Relaxed surfaces of Mg2B3NBeC (P3m1)

Miller indices refer to the conventional cell with roughly a = 2.9 Å, c = 8.6 Å. A slab's termination, or an adsorbate's site, needn't be the most stable one. Unless it was free, the lattice is the bulk crystal's, which may come from another functional.

A (0001) slab (6 B, 2 Be, 2 C, 4 Mg and 2 N atoms), relaxed in r2SCAN with the first 6 atoms held:
16
Lattice="2.9495 0 0 -1.4748 2.5544 0 0 0 30.4488" pbc="T T F"
Mg 0 0 12.633
N 0 1.703 14.076
Be 1.475 0.851 14.53
B 0 1.703 15.919
C 1.475 0.851 16.309
Mg 0 0 17.874
B 0 1.703 7.29
C 1.475 0.851 7.404
Mg 0 0 9.091
B 1.475 0.851 10.891
B 0 1.703 10.872
B 0 1.703 19.647
B 1.475 0.851 19.666
Mg 0 0 21.427
N 0 1.703 22.913
Be 1.475 0.851 23.248
